Relaxed structures: In0.25Al0.4375Ga0.3125N/GaN on GaN(0001)

Each layer is strained to the substrate's lattice, and an alloy is one quasirandom cell.

A superlattice of the two layers (Al10Ga32In6N48), relaxed in r2SCAN:
96
Lattice="6.364 0 0 -3.182 5.5114 0 0 0 31.4307" pbc="T T T"
N -0.034 1.845 0.665
N 3.221 1.843 0.669
N -1.587 4.558 0.682
N 1.593 4.601 0.718
Al 3.189 3.658 1.244
Ga 1.591 0.927 1.282
Al 4.778 0.935 1.292
Al -0.001 3.656 1.251
N -0.008 3.563 3.102
N 3.2 3.568 3.091
N 1.59 1.006 3.226
N 4.784 1.025 3.2
Ga 0.016 1.856 3.915
Ga 3.177 1.855 3.883
In 1.599 4.572 3.926
In -1.589 4.571 3.989
N 0.128 1.919 5.927
N 3.061 1.884 5.853
N 1.571 4.462 6.036
N -1.559 4.601 6.131
Al 1.614 0.94 6.59
In 4.762 0.941 6.639
Ga 3.173 3.646 6.688
Al 0.018 3.673 6.652
N 1.741 0.9 8.487
N 0.051 3.788 8.533
N 3.15 3.642 8.674
N 4.655 0.842 8.752
Ga -1.564 4.606 9.224
In 0.042 1.835 9.29
Al 3.176 1.822 9.282
Al 1.579 4.581 9.29
N 3.195 1.842 11.176
N -1.588 4.562 11.215
N 1.577 4.583 11.214
N -0.036 1.843 11.385
Al 4.744 0.917 11.841
Al -0.003 3.671 11.847
Al 3.172 3.653 11.782
Ga 1.602 0.922 11.887
N 3.174 3.564 13.647
N 4.75 1.014 13.741
N -0.008 3.586 13.697
N 1.59 1.017 13.827
Ga -0.023 1.85 14.453
Ga 3.183 1.853 14.475
In -1.611 4.575 14.544
In 1.595 4.589 14.529
N -0.013 1.847 16.464
N 3.178 1.851 16.474
N -1.6 4.593 16.664
N 1.587 4.594 16.654
Ga 1.581 0.948 17.173
Ga 4.766 0.945 17.182
Ga -0.005 3.655 17.228
Ga 3.175 3.657 17.239
N 1.585 0.936 19.136
N 4.767 0.934 19.141
N -0.005 3.668 19.171
N 3.176 3.668 19.178
Ga -0.005 1.837 19.807
Ga 3.176 1.836 19.808
Ga -1.595 4.604 19.785
Ga 1.585 4.602 19.789
N -1.595 4.599 21.74
N 1.586 4.598 21.742
N -0.004 1.837 21.753
N 3.178 1.836 21.754
Ga 1.587 0.919 22.394
Ga 4.769 0.919 22.394
Ga -0.005 3.679 22.384
Ga 3.179 3.679 22.383
N 1.589 0.918 24.342
N 4.771 0.918 24.342
N -0.003 3.675 24.335
N 3.18 3.675 24.334
Ga -0.002 1.838 24.979
Ga 3.18 1.839 24.979
Ga -1.594 4.591 24.98
Ga 1.589 4.591 24.977
N 0 1.836 26.929
N 3.181 1.836 26.929
N -1.592 4.589 26.93
N 1.59 4.589 26.925
Ga 1.59 0.916 27.567
Ga 4.772 0.914 27.563
Ga 0.001 3.673 27.571
Ga 3.179 3.673 27.573
N 1.592 0.915 29.517
N 4.774 0.911 29.508
N 0.005 3.673 29.521
N 3.179 3.673 29.523
Ga -0.003 1.83 30.151
Ga 3.187 1.829 30.153
Ga -1.589 4.591 30.16
Ga 1.592 4.596 30.178
